Relaxed point defects in Si2AlTe (P-3m1)

Each is one defect in a periodic cell, named by the atoms that it adds and removes. Nearby atoms may have rearranged, and its site needn't be the most stable one. Unless it was free, the lattice is the bulk crystal's, which may come from another functional.

One Al vacancy (Al13Si28Te14, charge -1), loosely relaxed in r2SCAN+rVV10:
55
Lattice="7.8942 6.8366 0 -1.9735 10.2548 0 0 0 14.9569" pbc="T T T"
Si 1.881 10.257 1.147
Si -0.032 6.807 1.215
Si 3.885 6.802 1.197
Si 5.826 10.255 1.164
Si 3.911 13.598 1.176
Si 5.876 17.01 1.168
Si 1.854 3.341 1.382
Si 5.886 5.613 1.833
Si 3.849 9.124 1.842
Si -0.221 2.141 2.004
Si 1.931 5.659 2.009
Si -0.016 9.088 1.973
Si 1.956 12.499 1.989
Si 5.912 12.507 2
Al 6.078 5.857 4.214
Al 4.088 9.273 4.23
Al 0.164 9.323 4.416
Al 2.085 12.618 4.431
Al 1.971 5.748 4.452
Te 6.604 8.451 4.504
Al 6.095 12.605 4.461
Te 4.132 4.773 5.614
Te 2.204 8.097 5.622
Te 0.088 11.59 5.625
Te 6.019 14.991 5.627
Te 4.084 11.463 5.699
Te 0.104 4.736 5.854
Te -0.069 2.214 9.272
Te 1.95 5.633 9.305
Te 3.911 9.039 9.283
Te -0.033 9.061 9.289
Te 1.933 12.492 9.283
Te 5.894 12.486 9.307
Te 5.847 5.62 9.382
Al -0.02 4.489 10.615
Al 1.937 7.917 10.616
Al 5.88 7.927 10.642
Al 3.911 11.333 10.588
Al -0.045 11.357 10.589
Al 5.905 14.759 10.633
Al 3.866 4.466 10.697
Si 1.915 7.943 13.044
Si 3.893 11.349 13.011
Si -0.06 11.375 13.024
Si -0.04 4.519 13.056
Si 3.854 4.484 13.141
Si 5.865 7.935 13.067
Si 5.873 14.769 13.056
Si -0.036 6.796 13.816
Si 3.89 6.789 13.808
Si 1.92 10.231 13.762
Si 5.884 10.223 13.774
Si 3.913 13.606 13.79
Si 5.894 17.053 13.775
Si 1.874 3.336 13.924

One Al vacancy (Al13Si28Te14, charge -3), relaxed in r2SCAN+rVV10:
55
Lattice="7.8942 6.8366 0 -1.9735 10.2548 0 0 0 14.9569" pbc="T T T"
Si 0 0.079 1.179
Si 1.912 3.384 1.191
Si 0.002 6.841 1.189
Si 3.941 6.833 1.195
Si 5.996 10.212 1.198
Si 1.979 10.258 1.187
Si 3.957 13.678 1.197
Si 1.977 5.672 1.941
Si 5.951 5.715 1.926
Si -0.007 9.129 1.919
Si 3.981 9.122 1.926
Si 1.972 12.544 1.917
Si 5.943 12.507 1.932
Si 0.023 2.264 2.134
Al 1.872 5.688 4.393
Al 5.913 5.884 4.37
Al 4.036 9.113 4.377
Al -0.011 9.279 4.363
Al 1.882 12.524 4.359
Al 6.032 12.525 4.382
Te 3.96 4.598 5.581
Te 1.968 8.039 5.578
Te 6.004 8.1 5.638
Te -0.119 11.524 5.574
Te 3.96 11.458 5.588
Te 5.907 14.876 5.578
Te 0.008 4.536 5.694
Te 5.923 5.664 9.247
Te 1.952 12.497 9.249
Te -0.017 2.235 9.286
Te 1.965 5.656 9.28
Te -0.014 9.072 9.282
Te 3.932 9.08 9.282
Te 5.905 12.48 9.256
Al -0.009 4.52 10.61
Al 3.967 4.522 10.594
Al 1.97 7.937 10.612
Al 5.909 7.931 10.614
Al -0.001 11.36 10.609
Al 3.928 11.373 10.608
Al 5.907 14.756 10.598
Si 0 4.542 13.037
Si 3.958 4.548 13.017
Si 1.969 7.966 13.036
Si 5.915 7.965 13.04
Si -0.007 11.391 13.033
Si 3.939 11.392 13.028
Si 5.919 14.797 13.018
Si 1.994 3.412 13.799
Si 0.007 6.819 13.789
Si 3.953 6.819 13.795
Si -1.965 10.235 13.788
Si 1.981 10.246 13.787
Si 5.927 10.243 13.806
Si 3.961 13.662 13.793

One Al vacancy (Al13Si28Te14, charge -2, atomic moments summing to 0.4 μB), loosely relaxed in r2SCAN+rVV10:
55
Lattice="7.8942 6.8366 0 -1.9735 10.2548 0 0 0 14.9569" pbc="T T T"
Si 1.992 3.405 1.229
Si 0.016 6.796 1.181
Si 3.946 6.827 1.202
Si -1.965 10.225 1.216
Si 1.969 10.245 1.172
Si 5.937 10.239 1.231
Si 3.977 13.656 1.156
Si 5.929 5.662 1.936
Si 0.023 9.062 1.923
Si 3.94 9.116 1.938
Si 2.032 12.529 1.917
Si 0.037 2.24 1.96
Si 1.99 5.681 1.988
Si 5.945 12.523 1.977
Al 1.876 5.725 4.449
Al 5.891 5.862 4.371
Al 0.002 9.246 4.352
Al 3.985 9.161 4.375
Al 1.957 12.571 4.353
Al 6.015 12.568 4.442
Te -0.236 11.632 5.235
Te 6.069 8.179 5.443
Te 3.953 4.62 5.639
Te 1.972 8.09 5.643
Te 5.899 14.928 5.621
Te 0.001 4.589 5.749
Te 3.951 11.475 5.653
Te -0.02 2.227 9.248
Te 1.959 5.645 9.288
Te 5.907 5.661 9.296
Te -0.01 9.084 9.266
Te 3.943 9.066 9.27
Te 1.952 12.485 9.286
Te 5.911 12.496 9.289
Al -0.01 4.493 10.602
Al 3.938 4.51 10.619
Al 1.967 7.936 10.599
Al 5.92 7.944 10.618
Al 3.945 11.345 10.603
Al -0.026 11.359 10.607
Al 5.924 14.782 10.606
Si -0.003 4.522 13.034
Si 3.943 4.533 13.047
Si 1.966 7.955 13.03
Si -0.012 11.383 13.039
Si 3.948 11.363 13.031
Si 5.93 14.801 13.032
Si 5.916 7.958 13.053
Si 1.978 3.394 13.819
Si 0.009 6.798 13.785
Si 3.947 6.811 13.802
Si -1.966 10.238 13.811
Si 1.973 10.236 13.782
Si 5.933 10.228 13.82
Si 3.971 13.645 13.767

One Si vacancy (Al14Si27Te14, charge -2), loosely relaxed in r2SCAN+rVV10:
55
Lattice="7.8942 6.8366 0 -1.9735 10.2548 0 0 0 14.9569" pbc="T T T"
Si 3.944 13.666 1.127
Si 0.026 6.782 1.214
Si 3.979 6.887 1.205
Si 1.905 10.261 1.214
Si 1.962 3.409 1.413
Si 7.886 6.854 1.406
Si 5.917 10.252 1.384
Si 5.912 5.631 1.916
Si 2.066 5.728 1.948
Si -0.003 9.026 1.949
Si 3.877 9.162 1.939
Si 2.038 12.546 1.933
Si 5.887 12.571 1.927
Al -0.016 2.284 2.593
Al 5.897 5.667 4.338
Al 5.91 12.603 4.348
Al 1.998 5.778 4.367
Al 0.044 9.108 4.371
Al 3.898 9.116 4.356
Al 2.035 12.544 4.358
Te 0.011 4.321 5.09
Te 6.154 8.124 5.073
Te -0.163 11.533 5.188
Te 3.953 4.58 5.714
Te 3.979 11.394 5.706
Te 5.937 14.848 5.711
Te 1.988 8.002 5.787
Te -0.019 2.26 9.276
Te 1.93 5.662 9.347
Te -0.011 9.126 9.34
Te 3.956 9.069 9.337
Te 5.885 5.679 9.404
Te 1.954 12.503 9.38
Te 5.917 12.523 9.397
Al -0.01 4.49 10.702
Al 3.893 4.531 10.704
Al 1.963 7.957 10.658
Al 5.952 7.981 10.697
Al 3.947 11.342 10.685
Al -0.048 11.402 10.694
Al 5.932 14.829 10.7
Si -0.016 4.517 13.135
Si 3.891 4.546 13.127
Si 1.962 7.976 13.082
Si 5.946 7.994 13.129
Si -0.039 11.413 13.13
Si 3.957 11.359 13.106
Si 5.925 14.852 13.122
Si 0.005 6.809 13.825
Si 3.967 6.843 13.818
Si 1.954 10.257 13.828
Si 3.947 13.663 13.762
Si 0.009 0.019 13.974
Si 1.95 3.399 13.98
Si 5.931 10.237 13.963

One Te vacancy (Al14Si28Te13, charge -2), loosely relaxed in r2SCAN+rVV10:
55
Lattice="7.8942 6.8366 0 -1.9735 10.2548 0 0 0 14.9569" pbc="T T T"
Si 1.981 3.445 1.13
Si 3.974 6.872 1.11
Si 0.001 6.864 1.171
Si -1.959 10.262 1.208
Si 1.978 10.266 1.168
Si 5.907 10.283 1.193
Si 3.953 13.698 1.152
Si 0.019 2.304 1.905
Si 2.008 5.724 1.887
Si 5.929 5.715 1.928
Si 3.958 9.124 1.933
Si 1.986 12.551 1.905
Si 5.933 12.559 1.933
Si 0.028 9.127 1.958
Al 0.015 2.333 4.323
Al 2.001 5.763 4.323
Al 1.985 12.585 4.339
Al 5.921 5.745 4.357
Al 0.029 9.16 4.382
Al 3.948 9.153 4.359
Al 5.918 12.583 4.354
Te 0.028 4.61 5.653
Te 3.954 4.604 5.683
Te 2.004 8.013 5.717
Te 5.952 8.04 5.672
Te 3.951 11.436 5.683
Te 0.012 11.462 5.683
Te 5.934 14.86 5.682
Te 5.955 5.79 9.323
Te 0.049 9.005 9.259
Te 5.777 12.466 9.315
Te 1.75 5.429 9.417
Te 4.081 8.929 9.436
Te 1.703 12.446 9.386
Al 3.958 4.541 10.543
Al -0.362 4.078 10.627
Al 1.979 7.806 10.576
Al 6.71 8.347 10.576
Al -0.534 11.285 10.608
Al 3.777 11.279 10.562
Al 5.912 14.785 10.553
Si -0.029 4.568 13.024
Si 3.957 4.574 12.989
Si 1.975 7.972 13.013
Si 6.02 8.023 12.952
Si 0.002 11.382 13.026
Si 3.943 11.389 13.009
Si 5.934 14.838 13.009
Si 1.981 3.418 13.736
Si 4.023 6.872 13.692
Si 3.965 13.677 13.745
Si 0.012 6.835 13.772
Si -1.946 10.264 13.824
Si 1.983 10.255 13.77
Si 5.931 10.253 13.804

One Te vacancy (Al14Si28Te13, charge -1, atomic moments summing to 0.4 μB), relaxed in r2SCAN+rVV10:
55
Lattice="7.8942 6.8366 0 -1.9735 10.2548 0 0 0 14.9569" pbc="T T T"
Si 1.977 3.435 1.15
Si 3.966 6.862 1.124
Si 0 6.841 1.163
Si -1.969 10.253 1.198
Si 1.963 10.263 1.157
Si 5.901 10.273 1.2
Si 3.944 13.685 1.157
Si 0.011 2.29 1.906
Si 2.002 5.712 1.895
Si 5.925 5.702 1.922
Si 0.018 9.111 1.934
Si 3.943 9.118 1.924
Si 1.981 12.539 1.911
Si 5.928 12.549 1.931
Al 0.009 2.313 4.326
Al 1.998 5.744 4.334
Al 1.979 12.568 4.346
Al 5.919 5.725 4.352
Al 0.017 9.138 4.365
Al 3.936 9.142 4.353
Al 5.918 12.566 4.358
Te 0.025 4.588 5.652
Te 3.954 4.59 5.683
Te 1.99 8.003 5.704
Te 5.937 8.02 5.655
Te 0.005 11.434 5.67
Te 3.949 11.42 5.678
Te 5.93 14.845 5.677
Te 0.028 9.099 9.292
Te 5.839 12.43 9.31
Te 1.788 5.48 9.38
Te 6.018 5.822 9.365
Te 4.083 8.966 9.386
Te 1.771 12.515 9.35
Al -0.236 4.106 10.617
Al 3.974 4.594 10.568
Al 1.98 7.864 10.584
Al 6.57 8.32 10.586
Al 3.804 11.306 10.568
Al -0.455 11.435 10.59
Al 5.955 14.75 10.58
Si -0.032 4.542 13.029
Si 3.948 4.574 13.004
Si 1.97 7.97 13.014
Si 5.991 8.017 12.981
Si -0.022 11.393 13.017
Si 3.934 11.389 13.01
Si 5.926 14.819 13.02
Si 4.001 6.864 13.711
Si 1.977 3.418 13.755
Si 0.008 6.822 13.761
Si -1.959 10.253 13.813
Si 1.969 10.253 13.753
Si 5.917 10.252 13.814
Si 3.954 13.67 13.754

One interstitial Al atom (Al15Si28Te14, charge +3), relaxed in r2SCAN+rVV10:
57
Lattice="7.8942 6.8366 0 -1.9735 10.2548 0 0 0 14.9569" pbc="T T T"
Si -0.001 6.741 1.128
Si 5.807 10.321 1.134
Si 4.032 13.743 1.123
Si 1.963 3.462 1.164
Si 3.939 6.845 1.164
Si 7.847 6.839 1.164
Si 2.003 10.24 1.169
Si -0.092 2.339 1.913
Si 0.007 9.025 1.911
Si 2.079 12.584 1.911
Si 2 5.71 1.983
Si 5.901 5.722 1.985
Si 3.954 9.087 1.988
Si 5.92 12.545 1.989
Al 0.003 11.428 2.719
Al -0.175 2.421 4.379
Al 1.993 5.726 4.42
Al 5.928 5.732 4.418
Al 0.004 8.931 4.38
Al 3.945 9.142 4.417
Al 5.925 12.568 4.434
Al 2.171 12.671 4.379
Te 0.023 11.436 5.434
Te 5.917 8.005 5.748
Te 0.023 4.609 5.756
Te 3.966 4.603 5.762
Te 1.997 8.007 5.758
Te 3.974 11.406 5.757
Te 5.915 14.845 5.763
Te -0.005 2.237 9.265
Te 1.966 5.672 9.301
Te 5.903 5.651 9.305
Te 0.003 9.08 9.266
Te 3.947 9.066 9.284
Te 1.963 12.494 9.278
Te 5.914 12.495 9.315
Al 0.009 4.507 10.585
Al 3.929 4.515 10.597
Al 5.931 7.938 10.589
Al 1.975 7.956 10.596
Al 3.934 11.345 10.582
Al -0.005 11.355 10.569
Al 5.931 14.793 10.585
Si -0.008 4.545 13.03
Si 3.931 4.56 13.04
Si 1.972 7.979 13.04
Si 5.911 7.974 13.035
Si -0.009 11.389 13.018
Si 3.929 11.396 13.029
Si 5.919 14.822 13.026
Si 1.975 3.393 13.75
Si 0.006 6.825 13.74
Si 5.912 10.253 13.749
Si 3.955 13.676 13.739
Si 3.951 6.832 13.771
Si -1.96 10.261 13.75
Si 1.962 10.259 13.755

One interstitial Al atom (Al15Si28Te14, charge -1), loosely relaxed in r2SCAN+rVV10:
57
Lattice="7.8942 6.8366 0 -1.9735 10.2548 0 0 0 14.9569" pbc="T T T"
Si -1.885 10.299 1.148
Si 1.993 3.457 1.187
Si 0.029 6.868 1.207
Si 3.931 6.882 1.161
Si 2.016 10.285 1.2
Si 5.955 10.285 1.202
Si 3.976 13.674 1.214
Si 5.966 5.736 1.838
Si 0.053 2.307 1.939
Si 3.993 9.145 1.941
Si 2.006 5.71 2
Si 0.059 9.132 2.003
Si 1.998 12.559 1.957
Si 5.968 12.556 1.963
Al 4.595 6.333 3.909
Al 5.41 16.615 3.872
Al 0.105 2.121 4.377
Al 3.97 8.959 4.378
Al 5.952 12.543 4.399
Al 2.037 12.559 4.4
Al 1.994 5.684 4.463
Al 0.077 9.13 4.475
Te 4 11.324 5.646
Te -0.007 4.481 5.677
Te 3.998 4.513 5.786
Te 5.981 7.885 5.807
Te 2.013 7.961 5.822
Te 0.152 11.413 5.801
Te 5.966 14.778 5.763
Te 0.015 2.278 9.3
Te 1.986 5.685 9.314
Te 5.93 5.686 9.315
Te 0.002 9.103 9.281
Te 3.955 9.105 9.301
Te 2.006 12.523 9.268
Te 5.931 12.52 9.288
Al 3.968 4.531 10.62
Al 0.012 4.552 10.627
Al 1.981 7.975 10.613
Al 5.942 7.973 10.622
Al 0.038 11.385 10.596
Al 3.967 11.387 10.623
Al 5.944 14.794 10.618
Si 3.971 4.575 13.04
Si 1.981 8.012 13.035
Si 5.944 8.006 13.04
Si 0.039 11.426 13.017
Si 5.948 14.828 13.046
Si 0.023 4.581 13.054
Si 3.967 11.422 13.056
Si -1.923 10.277 13.74
Si 2.012 3.433 13.791
Si 0.037 6.858 13.808
Si 3.967 6.859 13.75
Si 2.006 10.28 13.801
Si 5.957 10.273 13.805
Si 3.981 13.697 13.812

One interstitial Al atom (Al15Si28Te14, charge -3), loosely relaxed in r2SCAN+rVV10:
57
Lattice="7.8942 6.8366 0 -1.9735 10.2548 0 0 0 14.9569" pbc="T T T"
Si 7.767 6.873 1.149
Si 1.95 3.439 1.171
Si -0.057 6.829 1.165
Si 3.874 6.866 1.183
Si 2.034 10.293 1.154
Si 5.937 10.28 1.175
Si 3.89 13.704 1.173
Si -0.018 9.156 1.709
Si 0.004 2.314 1.914
Si 1.924 5.73 1.914
Si 3.982 9.147 1.946
Si 1.957 12.568 1.919
Si 5.871 12.568 1.916
Si 5.837 5.724 1.954
Al -1.412 9.812 3.73
Al 1.281 9.809 3.783
Al 1.919 5.768 4.35
Al -0.034 2.135 4.355
Al 5.861 5.764 4.409
Al 3.857 9.236 4.399
Al 1.951 12.404 4.364
Al 5.889 12.622 4.357
Te -0.035 4.544 5.602
Te 3.863 4.548 5.629
Te 1.899 7.997 5.726
Te 5.902 14.854 5.706
Te 5.823 8.045 5.753
Te 3.997 11.486 5.782
Te -0.027 11.393 5.862
Te 5.9 12.482 9.248
Te -0.036 2.221 9.286
Te 1.935 5.636 9.277
Te 5.877 5.636 9.296
Te -0.035 9.055 9.321
Te 3.895 9.057 9.269
Te 1.938 12.484 9.303
Al -0.038 4.501 10.618
Al 3.913 4.512 10.631
Al 1.954 7.906 10.63
Al 5.873 7.934 10.616
Al -0.029 11.345 10.643
Al 3.945 11.339 10.605
Al 5.885 14.738 10.623
Si -0.027 4.555 13.035
Si 3.919 4.56 13.048
Si 1.944 7.972 13.05
Si 5.866 7.982 13.032
Si 3.951 11.393 13.021
Si 5.883 14.804 13.039
Si -0.023 11.384 13.062
Si 7.858 6.84 13.745
Si 1.987 10.264 13.749
Si 1.962 3.418 13.778
Si -0.026 6.841 13.774
Si 3.92 6.845 13.783
Si 5.923 10.262 13.777
Si 3.927 13.672 13.776

One interstitial Si atom (Al14Si29Te14, charge -2), loosely relaxed in r2SCAN+rVV10:
57
Lattice="7.8942 6.8366 0 -1.9735 10.2548 0 0 0 14.9569" pbc="T T T"
Si -0.016 6.804 1.049
Si 1.948 3.41 1.109
Si 7.873 6.842 1.121
Si 1.948 10.259 1.115
Si 5.872 10.274 1.075
Si 3.957 13.69 1.084
Si 3.936 6.848 1.189
Si -0.066 2.306 1.809
Si -0.01 9.048 1.785
Si 2.016 12.563 1.782
Si 1.959 5.675 1.855
Si 5.927 5.694 1.896
Si 3.936 9.134 1.891
Si 5.923 12.535 1.851
Al -0.094 2.343 4.222
Al -0.023 9.182 4.193
Al 1.981 12.584 4.181
Al 1.97 5.708 4.281
Al 5.929 5.72 4.334
Al 3.926 9.167 4.325
Al 5.917 12.584 4.293
Si -0.039 11.499 4.64
Te 1.931 8 5.545
Te -0.01 4.588 5.606
Te 3.95 4.56 5.601
Te 5.912 8.02 5.624
Te 3.929 11.465 5.585
Te 5.955 14.866 5.612
Te 0.355 10.983 6.991
Te -0.051 2.237 9.209
Te 3.853 9.085 9.215
Te 5.877 12.489 9.207
Te 1.956 5.647 9.258
Te 5.875 5.683 9.255
Te 1.958 12.604 9.375
Te -0.054 8.971 9.468
Al -0.046 4.496 10.534
Al 1.99 7.876 10.636
Al 5.865 7.989 10.552
Al -0.043 11.367 10.563
Al 3.923 11.365 10.557
Al 5.812 14.715 10.617
Al 3.943 4.6 10.665
Si -0.034 4.533 12.944
Si 1.981 7.952 13.034
Si 5.884 7.972 12.983
Si -0.029 11.388 12.987
Si 3.918 11.396 12.964
Si 5.892 14.802 12.997
Si 3.925 4.589 13.063
Si 1.954 3.408 13.726
Si -0.011 6.795 13.679
Si 7.872 6.83 13.73
Si 1.965 10.244 13.726
Si 5.888 10.255 13.7
Si 3.949 13.673 13.723
Si 3.955 6.84 13.813

One interstitial Si atom (Al14Si29Te14, charge -4), loosely relaxed in r2SCAN+rVV10:
57
Lattice="7.8942 6.8366 0 -1.9735 10.2548 0 0 0 14.9569" pbc="T T T"
Si 0.017 6.816 1.089
Si 5.841 10.275 1.094
Si 4.01 13.689 1.104
Si 0.004 0.033 1.171
Si 1.981 3.34 1.198
Si 3.948 6.823 1.183
Si 1.934 10.262 1.208
Si 1.978 5.645 1.847
Si 5.95 12.544 1.844
Si -0.093 2.338 1.887
Si 5.954 5.704 1.861
Si 3.926 9.12 1.885
Si 2.087 12.571 1.926
Si -0.009 9.056 1.985
Si -0.047 11.451 3.135
Al 1.965 5.69 4.28
Al 5.954 5.658 4.297
Al 3.991 9.117 4.314
Al 5.96 12.528 4.28
Al 0.2 2.13 4.42
Al 1.722 12.357 4.442
Al 0.003 9.458 4.474
Te 0.028 4.522 5.624
Te 3.944 4.526 5.576
Te 5.967 7.932 5.633
Te 1.988 7.986 5.58
Te 3.976 11.403 5.592
Te 5.973 14.81 5.616
Te 0.112 11.338 6.506
Te -0.059 2.276 9.248
Te 0.004 9.101 9.246
Te 1.949 5.676 9.314
Te 5.907 5.712 9.333
Te 3.891 9.114 9.278
Te 5.893 12.533 9.257
Te 1.962 12.609 9.278
Al -0.055 4.517 10.61
Al 1.922 7.955 10.634
Al 5.89 8.023 10.63
Al -0.01 11.4 10.57
Al 3.904 11.418 10.599
Al 5.978 14.803 10.607
Al 3.956 4.573 10.669
Si -0.01 4.532 13.01
Si 1.984 7.992 13.039
Si 5.925 7.996 13.046
Si -0.006 11.397 13.011
Si 3.897 11.421 13.005
Si 5.946 14.83 12.997
Si 3.947 4.564 13.077
Si 0.02 6.816 13.708
Si 5.884 10.288 13.72
Si 3.981 13.697 13.733
Si -0.004 0.015 13.778
Si 1.983 3.41 13.807
Si 3.974 6.848 13.793
Si 1.977 10.268 13.797

One interstitial Si atom (Al14Si29Te14, charge -1, atomic moments summing to 0.5 μB), loosely relaxed in r2SCAN+rVV10:
57
Lattice="7.8942 6.8366 0 -1.9735 10.2548 0 0 0 14.9569" pbc="T T T"
Si 1.939 3.415 1.116
Si -0.023 6.81 1.069
Si 7.86 6.845 1.123
Si 1.945 10.262 1.112
Si 5.862 10.272 1.079
Si 3.951 13.692 1.079
Si 3.924 6.846 1.172
Si -0.075 2.307 1.809
Si -0.019 9.066 1.788
Si 2.007 12.564 1.782
Si 1.953 5.681 1.86
Si 5.913 5.694 1.881
Si 3.927 9.128 1.885
Si 5.913 12.533 1.85
Al -0.09 2.345 4.223
Al 0.025 9.139 4.2
Al 2.033 12.561 4.184
Al 1.98 5.692 4.286
Al 5.924 5.716 4.314
Al 3.946 9.155 4.32
Al 5.94 12.567 4.293
Si -0.021 11.486 4.65
Te 3.962 4.541 5.592
Te 0.01 4.575 5.617
Te 1.969 7.975 5.563
Te 5.929 8.002 5.623
Te 3.966 11.449 5.596
Te 5.959 14.862 5.588
Te 0.418 11.093 7.004
Te -0.074 2.256 9.245
Te 1.94 5.656 9.236
Te 5.868 5.674 9.245
Te 3.861 9.08 9.205
Te 5.869 12.496 9.214
Te 1.946 12.589 9.396
Te -0.067 8.997 9.451
Al -0.046 4.522 10.547
Al 3.914 4.622 10.634
Al 1.986 7.89 10.614
Al 5.853 7.972 10.559
Al 3.933 11.342 10.552
Al -0.071 11.377 10.592
Al 5.805 14.725 10.613
Si -0.037 4.539 12.959
Si 3.92 4.578 13.039
Si 1.965 7.956 13.021
Si 5.874 7.974 12.986
Si -0.038 11.389 13.007
Si 3.914 11.395 12.962
Si 5.891 14.806 13.001
Si 1.951 3.411 13.731
Si -0.016 6.802 13.695
Si 7.861 6.831 13.734
Si 1.961 10.245 13.722
Si 5.883 10.256 13.703
Si 3.944 13.67 13.712
Si 3.94 6.836 13.791

One interstitial Te atom (Al14Si28Te15, charge +2, atomic moments summing to 1.1 μB), loosely relaxed in r2SCAN+rVV10:
57
Lattice="7.8942 6.8366 0 -1.9735 10.2548 0 0 0 14.9569" pbc="T T T"
Si 1.974 10.265 1.13
Si 1.986 3.445 1.179
Si 0.016 6.813 1.188
Si 3.931 6.819 1.203
Si -1.973 10.248 1.174
Si 5.904 10.26 1.158
Si 3.937 13.65 1.163
Si 0.015 2.292 1.819
Si 5.923 5.667 1.848
Si 0.03 9.099 1.83
Si 3.934 9.114 1.857
Si 1.974 12.525 1.883
Si 5.932 12.521 1.875
Si 1.985 5.688 1.971
Al 0.026 2.336 4.221
Al 5.89 5.652 4.245
Al 0.068 9.047 4.236
Al 3.766 9.184 4.266
Al 5.957 12.377 4.293
Al 2.105 12.629 4.315
Al 1.988 5.693 4.41
Te 5.85 8.03 5.358
Te 0.058 11.385 5.427
Te 5.945 14.744 5.449
Te 0.029 4.5 5.707
Te 3.999 4.588 5.723
Te 1.957 7.987 5.724
Te 3.966 11.386 5.679
Te 7.859 6.853 7.477
Te 3.969 9.104 9.224
Te 1.922 12.508 9.229
Te 5.895 12.596 9.242
Te 1.953 5.711 9.269
Te -0.025 2.355 9.516
Te 5.858 5.71 9.546
Te 0.073 9.065 9.548
Al 3.935 11.4 10.537
Al 3.805 4.463 10.638
Al -0.035 4.725 10.66
Al 2.145 7.92 10.677
Al 5.85 8.053 10.725
Al 0.032 11.427 10.694
Al 5.912 14.765 10.721
Si 3.938 11.403 12.976
Si -0.009 4.574 13.079
Si 3.952 4.57 13.066
Si 1.989 7.982 13.088
Si 5.893 7.996 13.128
Si 0.001 11.424 13.093
Si 5.913 14.802 13.125
Si 1.992 10.275 13.747
Si 0.005 0.008 13.773
Si 1.989 3.442 13.779
Si 0.022 6.836 13.794
Si 3.946 6.83 13.819
Si 5.907 10.282 13.765
Si 3.941 13.647 13.764

One interstitial Te atom (Al14Si28Te15, charge +4), loosely relaxed in r2SCAN+rVV10:
57
Lattice="7.8942 6.8366 0 -1.9735 10.2548 0 0 0 14.9569" pbc="T T T"
Si 2.014 3.43 1.18
Si 0.013 6.867 1.25
Si -1.951 10.242 1.199
Si 1.986 10.267 1.231
Si 5.924 10.273 1.211
Si 3.953 13.684 1.18
Si 3.936 6.836 1.255
Si 0.04 2.28 1.779
Si 1.976 5.692 1.914
Si 5.942 5.703 1.906
Si 0.03 9.129 1.944
Si 3.965 9.12 1.91
Si 2.01 12.544 1.914
Si 5.933 12.556 1.88
Al 0.201 2.269 4.177
Al 6.015 5.499 4.348
Al 2.214 5.823 4.33
Al 3.876 9.253 4.349
Al 5.885 12.626 4.325
Al 0.067 9.123 4.384
Al 2.05 12.56 4.367
Te 5.98 7.979 5.337
Te 0.106 4.64 5.354
Te 0.091 11.415 5.649
Te 4.023 4.57 5.739
Te 2.048 8.025 5.739
Te 4.023 11.448 5.742
Te 6.016 14.83 5.75
Te 7.166 9.483 7.458
Te 1.91 5.608 9.285
Te 5.866 5.67 9.292
Te 3.87 9.04 9.34
Te -0.043 9.058 9.283
Te 1.933 12.481 9.278
Te 5.882 12.513 9.332
Te -0.082 2.181 10.112
Al 3.906 4.502 10.598
Al 1.896 7.893 10.624
Al 3.915 11.347 10.615
Al 5.873 14.806 10.626
Al 0.199 11.212 10.718
Al -0.045 4.741 10.773
Al 5.61 7.776 10.816
Si 3.95 4.557 13.05
Si 1.968 7.959 13.09
Si 0.021 11.366 13.142
Si 3.937 11.386 13.071
Si 5.919 14.794 13.075
Si 0.001 4.578 13.185
Si 5.876 7.938 13.206
Si 2.007 3.411 13.765
Si 0.005 6.848 13.828
Si 3.92 6.801 13.85
Si -1.965 10.218 13.78
Si 2.004 10.226 13.809
Si 5.912 10.247 13.789
Si 3.95 13.663 13.751

One interstitial Te atom (Al14Si28Te15, charge -2), loosely relaxed in r2SCAN+rVV10:
57
Lattice="7.8942 6.8366 0 -1.9735 10.2548 0 0 0 14.9569" pbc="T T T"
Si 0.038 6.853 1.079
Si 3.988 6.854 1.072
Si -1.939 10.271 1.063
Si 5.968 10.276 1.1
Si 3.999 13.698 1.099
Si 2.034 3.492 1.229
Si 2.073 10.243 1.225
Si 5.967 5.718 1.838
Si 0.048 9.122 1.848
Si 5.984 12.549 1.843
Si 0.054 2.289 1.851
Si 2.036 5.769 1.899
Si 4.056 9.095 1.904
Si 2.055 12.555 1.891
Al 0.064 2.314 4.274
Al 5.989 5.741 4.251
Al 2.057 5.792 4.308
Al 0.067 9.133 4.273
Al 4.056 9.112 4.315
Al 2.092 12.587 4.306
Al 6.02 12.561 4.262
Te 0.099 4.603 5.602
Te 4.034 4.629 5.599
Te 6.028 7.983 5.631
Te 0.099 11.433 5.561
Te 4.082 11.403 5.583
Te 5.987 14.833 5.584
Te 2.058 8.045 5.656
Te 2.357 12.794 8.539
Te -0.061 8.995 8.937
Te -0.154 2.333 8.955
Te 5.836 5.755 9.211
Te 3.811 9.124 9.231
Te 1.978 5.675 9.287
Te 5.943 12.467 9.316
Al 3.934 4.351 10.444
Al 3.735 11.473 10.424
Al 5.899 14.841 10.438
Al 0.049 4.433 10.519
Al 1.825 8.033 10.501
Al 5.898 8.045 10.464
Al -1.296 10.69 10.758
Te 0.941 11.932 11.157
Si 3.993 4.576 12.922
Si 5.934 8.02 12.908
Si 3.983 11.417 12.909
Si 5.942 14.803 12.901
Si 0.062 4.514 12.968
Si 1.959 8.013 12.953
Si 0.09 11.429 13.482
Si -1.966 10.255 13.615
Si 0.021 6.822 13.68
Si 3.968 6.86 13.662
Si 5.961 10.274 13.699
Si 4.001 13.677 13.704
Si 2.055 3.509 13.868
Si 2.107 10.231 13.863
